Relaxed crystal structures

YMnCoSi2 (P4/nmm), relaxed in r2SCAN:
{"group": "P4/nmm", "origin": 2, "cell": {"a": 3.905, "c": 10.178}, "sites": [["Y", "2c", 0.25, 0.25, 0.7356], ["Mn", "2a", 0.75, 0.25, 0], ["Co", "2b", 0.75, 0.25, 0.5], ["Si", "2c", 0.25, 0.25, 0.1457], ["Si", "2c", 0.25, 0.25, 0.3867]]}

CrCoSi (Pnma), relaxed in r2SCAN:
{"group": "Pnma", "cell": {"a": 5.824, "b": 3.673, "c": 6.71}, "sites": [["Cr", "4c", 0.0205, 0.25, 0.1838], ["Co", "4c", 0.1485, 0.25, 0.5598], ["Si", "4c", 0.7715, 0.25, 0.623]]}

VCrCo2Si2 (P21/m), relaxed in r2SCAN:
{"group": "P2_1/m", "cell": {"a": 5.834, "b": 3.66, "c": 6.732, "beta": 90.41}, "sites": [["Cr", "2e", 0.0242, 0.25, 0.184], ["V", "2e", 0.5199, 0.25, 0.3148], ["Co", "2e", 0.148, 0.25, 0.5596], ["Co", "2e", 0.6502, 0.25, 0.9404], ["Si", "2e", 0.7692, 0.25, 0.619], ["Si", "2e", 0.2706, 0.25, 0.8793]]}

LaCrCoSi2 (P4/nmm), relaxed in r2SCAN:
{"group": "P4/nmm", "origin": 2, "cell": {"a": 4.105, "c": 10.303}, "sites": [["La", "2c", 0.25, 0.25, 0.7355], ["Cr", "2a", 0.75, 0.25, 0], ["Co", "2b", 0.75, 0.25, 0.5], ["Si", "2c", 0.25, 0.25, 0.1423], ["Si", "2c", 0.25, 0.25, 0.3981]]}

LaCrCoSi2 (P4/nmm), relaxed in PBEsol:
{"group": "P4/nmm", "origin": 2, "cell": {"a": 3.962, "c": 10.401}, "sites": [["La", "2c", 0.25, 0.25, 0.7391], ["Cr", "2a", 0.75, 0.25, 0], ["Co", "2b", 0.75, 0.25, 0.5], ["Si", "2c", 0.25, 0.25, 0.1352], ["Si", "2c", 0.25, 0.25, 0.3912]]}

YCrCoSi2 (P4/nmm), relaxed in r2SCAN:
{"group": "P4/nmm", "origin": 2, "cell": {"a": 3.9, "c": 10.26}, "sites": [["Y", "2c", 0.25, 0.25, 0.7349], ["Cr", "2a", 0.75, 0.25, 0], ["Co", "2b", 0.75, 0.25, 0.5], ["Si", "2c", 0.25, 0.25, 0.1487], ["Si", "2c", 0.25, 0.25, 0.387]]}

SmCrCoSi2 (P4/nmm), relaxed in r2SCAN:
{"group": "P4/nmm", "origin": 2, "cell": {"a": 3.948, "c": 10.325}, "sites": [["Sm", "2c", 0.25, 0.25, 0.7355], ["Cr", "2a", 0.75, 0.25, 0], ["Co", "2b", 0.75, 0.25, 0.5], ["Si", "2c", 0.25, 0.25, 0.1473], ["Si", "2c", 0.25, 0.25, 0.3888]]}

VCrCo2Si2 (P21/m), relaxed in PBEsol:
{"group": "P2_1/m", "cell": {"a": 5.788, "b": 3.555, "c": 6.707, "beta": 90.47}, "sites": [["Cr", "2e", 0.0267, 0.25, 0.1788], ["V", "2e", 0.525, 0.25, 0.3212], ["Co", "2e", 0.1462, 0.25, 0.5598], ["Co", "2e", 0.6456, 0.25, 0.9412], ["Si", "2e", 0.77, 0.25, 0.6269], ["Si", "2e", 0.2611, 0.25, 0.8775]]}

VCrCo2Si2 (Pmn21), relaxed in r2SCAN:
{"group": "Pmn2_1", "cell": {"a": 3.656, "b": 5.845, "c": 6.743}, "sites": [["Cr", "2a", 0, 0.7726, 0.184], ["V", "2a", 0, 0.2711, 0.3176], ["Co", "2a", 0, 0.8997, 0.5611], ["Co", "2a", 0, 0.3982, 0.9435], ["Si", "2a", 0, 0.5196, 0.6235], ["Si", "2a", 0, 0.0211, 0.8794]]}

VCrCo2Si2 (P-62m), relaxed in r2SCAN:
{"group": "P-62m", "cell": {"a": 5.87, "c": 7.256}, "sites": [["Cr", "3f", 0.5778, 0, 0], ["V", "3g", 0.5782, 0, 0.5], ["Co", "6i", 0.2456, 0, 0.2488], ["Si", "4h", "1/3", "2/3", 0.2509], ["Si", "1a", 0, 0, 0], ["Si", "1b", 0, 0, 0.5]]}

VCrCo2Si2 (Pmc21), relaxed in r2SCAN:
{"group": "Pmc2_1", "cell": {"a": 3.662, "b": 6.74, "c": 5.863}, "sites": [["Cr", "2a", 0, 0.9298, 0.022], ["V", "2b", 0.5, 0.572, 0.9784], ["Co", "2a", 0, 0.303, 0.1484], ["Co", "2b", 0.5, 0.1939, 0.8489], ["Si", "2a", 0, 0.3745, 0.7723], ["Si", "2b", 0.5, 0.1259, 0.2262]]}
